Relaxed structures: P21/m HfS3(001) on P63mc CdBr2(0001)

4 cells of HfS3(001) on 5 of CdBr2(0001), with [010] along [1-100]; the film is strained by −2.1% and −3.8% in the plane and +2.2% along its normal. The learned potential PET-MAD placed the film on the substrate, for up to three pairs of terminations. DFT then relaxed up to 6 Å on each side of the interface, with the rest of the substrate held and the rest of the film rigid, and the same atoms of each slab alone.

The interface (40 Br, 20 Cd, 24 Hf and 72 S atoms), relaxed in r2SCAN+rVV10:
156
Lattice="0 6.9108 0 -9.9749 -3.4554 0 0 0 64" pbc="T T F"
Br -5.985 -1.156 7.308
Br -7.98 2.3 7.308
Br -3.99 2.3 7.308
Br 0 2.299 7.308
Br -1.995 5.755 7.308
Cd -7.979 -2.307 8.869
Cd -9.974 1.148 8.869
Cd -5.984 1.148 8.869
Cd -1.994 1.148 8.869
Cd -3.989 4.603 8.869
Br -7.98 -0.004 10.429
Br -3.99 -0.004 10.429
Br -5.985 3.451 10.429
Br -1.995 3.451 10.429
Br 0 6.907 10.429
Br -7.98 -2.304 13.572
Br -5.985 1.152 13.572
Br -1.995 1.152 13.572
Br -3.99 4.607 13.572
Br 0 4.607 13.572
Cd -5.985 -1.152 15.143
Cd -7.98 2.304 15.143
Cd -3.99 2.304 15.143
Cd 0 2.304 15.143
Cd -1.995 5.759 15.143
Br -7.98 0 16.713
Br -3.99 0 16.713
Br 0 0 16.713
Br -5.985 3.455 16.713
Br -1.995 3.455 16.713
Br -5.985 -1.152 19.878
Br -7.98 2.304 19.878
Br -3.99 2.304 19.878
Br 0 2.304 19.878
Br -1.995 5.759 19.878
Cd -7.98 -2.304 21.449
Cd -5.985 1.152 21.449
Cd -1.995 1.152 21.449
Cd -3.99 4.607 21.449
Cd 0 4.607 21.449
Br -7.98 0 23.019
Br -3.99 0 23.019
Br 0 0 23.019
Br -5.985 3.455 23.019
Br -1.995 3.455 23.019
Br -1.993 1.164 26.146
Br -3.993 4.62 26.145
Br -7.98 -2.297 26.158
Br -9.971 1.163 26.156
Br -5.992 1.162 26.156
Cd -5.983 -1.143 27.717
Cd -7.981 2.32 27.729
Cd -3.994 2.318 27.704
Cd -0.003 2.312 27.716
Cd -1.994 5.773 27.706
Br -7.98 0.011 29.275
Br -3.985 0.017 29.266
Br -0.01 0.015 29.284
Br -5.977 3.471 29.284
Br -2.002 3.472 29.265
S -9.012 -1.703 32.49
S -6.931 -1.703 32.487
S -9.012 1.745 32.49
S -6.93 1.744 32.487
S -1.942 1.741 32.489
S -4.024 1.758 32.49
S -4.025 5.197 32.491
S -1.943 5.212 32.487
Hf -7.97 0.021 34.082
Hf -2.987 0.021 34.081
Hf -7.97 3.476 34.078
Hf -2.978 3.477 34.081
S -5.477 0.022 35.001
S -0.489 0.021 35.001
S -5.475 3.477 35
S -0.488 3.477 35.001
S -7.969 -1.708 35.977
S -2.982 1.749 35.977
S -7.969 1.75 35.977
S -2.982 5.205 35.977
Hf -5.476 -1.707 36.898
Hf -5.476 1.748 36.898
Hf -0.488 1.748 36.898
Hf -0.488 5.204 36.898
S -9.428 0.009 38.493
S -6.518 0.039 38.49
S -4.441 0.009 38.493
S -1.53 0.039 38.49
S -9.428 3.465 38.493
S -6.518 3.494 38.49
S -4.441 3.465 38.493
S -1.53 3.494 38.49
S -8.095 -1.72 41.602
S -5.182 -1.702 41.614
S -8.095 1.736 41.602
S -3.108 1.736 41.602
S -5.182 1.754 41.614
S -0.195 1.754 41.614
S -3.108 5.191 41.602
S -0.195 5.209 41.614
Hf -9.127 0.018 43.203
Hf -4.14 0.018 43.203
Hf -9.127 3.473 43.203
Hf -4.14 3.473 43.203
S -6.632 0.021 44.119
S -1.645 0.021 44.119
S -6.632 3.476 44.119
S -1.645 3.476 44.119
S -9.124 -1.71 45.094
S -9.124 1.746 45.094
S -4.136 1.746 45.094
S -4.136 5.201 45.094
Hf -6.629 -1.707 46.012
Hf -6.629 1.748 46.012
Hf -1.641 1.748 46.012
Hf -1.641 5.204 46.012
S -7.671 0.039 47.604
S -5.595 0.009 47.607
S -2.684 0.039 47.604
S -0.607 0.009 47.607
S -7.671 3.494 47.604
S -5.595 3.465 47.607
S -2.684 3.494 47.604
S -0.607 3.465 47.607
S -9.249 -1.72 50.716
S -6.336 -1.702 50.727
S -9.249 1.736 50.716
S -4.261 1.736 50.716
S -6.336 1.754 50.727
S -1.349 1.754 50.727
S -4.261 5.191 50.716
S -1.349 5.209 50.727
Hf -5.293 0.018 52.317
Hf -0.306 0.018 52.317
Hf -5.293 3.473 52.317
Hf -0.306 3.473 52.317
S -7.786 0.017 53.225
S -2.798 0.017 53.225
S -7.786 3.473 53.225
S -2.798 3.473 53.225
S -5.292 -1.711 54.199
S -5.292 1.745 54.199
S -0.304 1.745 54.199
S -0.304 5.2 54.199
Hf -7.785 -1.709 55.112
Hf -7.785 1.746 55.112
Hf -2.798 1.746 55.112
Hf -2.798 5.201 55.112
S -8.831 0.026 56.699
S -6.754 0.01 56.71
S -3.844 0.026 56.699
S -1.766 0.01 56.71
S -8.831 3.481 56.699
S -6.754 3.465 56.71
S -3.844 3.481 56.699
S -1.766 3.465 56.71

The strained slab of P21/m HfS3(001) alone (24 Hf and 72 S atoms), relaxed in r2SCAN+rVV10:
96
Lattice="0 6.9108 0 -9.9749 -3.4554 0 0 0 38.4" pbc="T T F"
S -9.012 -1.704 7.087
S -6.931 -1.707 7.082
S -6.932 1.748 7.081
S -1.944 1.748 7.081
S -9.012 1.751 7.087
S -4.025 1.751 7.086
S -4.025 5.206 7.086
S -1.944 5.204 7.081
Hf -7.97 0.022 8.676
Hf -2.982 0.022 8.675
Hf -7.97 3.477 8.676
Hf -2.982 3.477 8.676
S -5.476 0.022 9.596
S -0.488 0.022 9.596
S -5.476 3.477 9.596
S -0.488 3.477 9.596
S -7.969 -1.706 10.573
S -7.969 1.75 10.573
S -2.982 1.749 10.573
S -2.982 5.205 10.573
Hf -5.475 -1.707 11.492
Hf -5.475 1.748 11.492
Hf -0.488 1.748 11.492
Hf -0.488 5.204 11.492
S -9.428 0.009 13.087
S -6.518 0.039 13.084
S -4.441 0.009 13.087
S -1.53 0.039 13.084
S -9.428 3.465 13.087
S -6.518 3.494 13.084
S -4.441 3.465 13.087
S -1.53 3.494 13.084
S -8.095 -1.719 16.196
S -5.182 -1.702 16.207
S -8.095 1.736 16.196
S -3.108 1.736 16.196
S -5.182 1.754 16.207
S -0.195 1.754 16.207
S -3.108 5.191 16.196
S -0.195 5.209 16.207
Hf -9.127 0.018 17.797
Hf -4.14 0.018 17.797
Hf -9.127 3.473 17.797
Hf -4.14 3.473 17.797
S -6.632 0.021 18.713
S -1.645 0.021 18.713
S -6.632 3.476 18.713
S -1.645 3.476 18.713
S -9.124 -1.71 19.688
S -9.124 1.746 19.688
S -4.136 1.746 19.688
S -4.136 5.201 19.688
Hf -6.629 -1.707 20.605
Hf -6.629 1.748 20.605
Hf -1.641 1.748 20.605
Hf -1.641 5.204 20.605
S -7.671 0.039 22.198
S -5.594 0.009 22.201
S -2.684 0.039 22.198
S -0.607 0.009 22.201
S -7.671 3.494 22.198
S -5.594 3.465 22.201
S -2.684 3.494 22.198
S -0.607 3.465 22.201
S -9.248 -1.719 25.31
S -6.336 -1.702 25.321
S -9.248 1.736 25.31
S -4.261 1.736 25.31
S -6.336 1.754 25.321
S -1.348 1.754 25.321
S -4.261 5.191 25.31
S -1.348 5.209 25.321
Hf -5.293 0.018 26.911
Hf -0.306 0.018 26.911
Hf -5.293 3.473 26.911
Hf -0.306 3.473 26.911
S -7.786 0.017 27.818
S -2.798 0.017 27.818
S -7.786 3.473 27.818
S -2.798 3.473 27.818
S -5.292 -1.711 28.793
S -5.292 1.745 28.793
S -0.304 1.745 28.793
S -0.304 5.2 28.793
Hf -7.785 -1.709 29.705
Hf -7.785 1.746 29.705
Hf -2.798 1.746 29.705
Hf -2.798 5.202 29.705
S -8.831 0.026 31.293
S -6.754 0.01 31.303
S -3.844 0.026 31.293
S -1.766 0.01 31.303
S -8.831 3.482 31.293
S -6.754 3.465 31.303
S -3.844 3.482 31.293
S -1.766 3.465 31.303
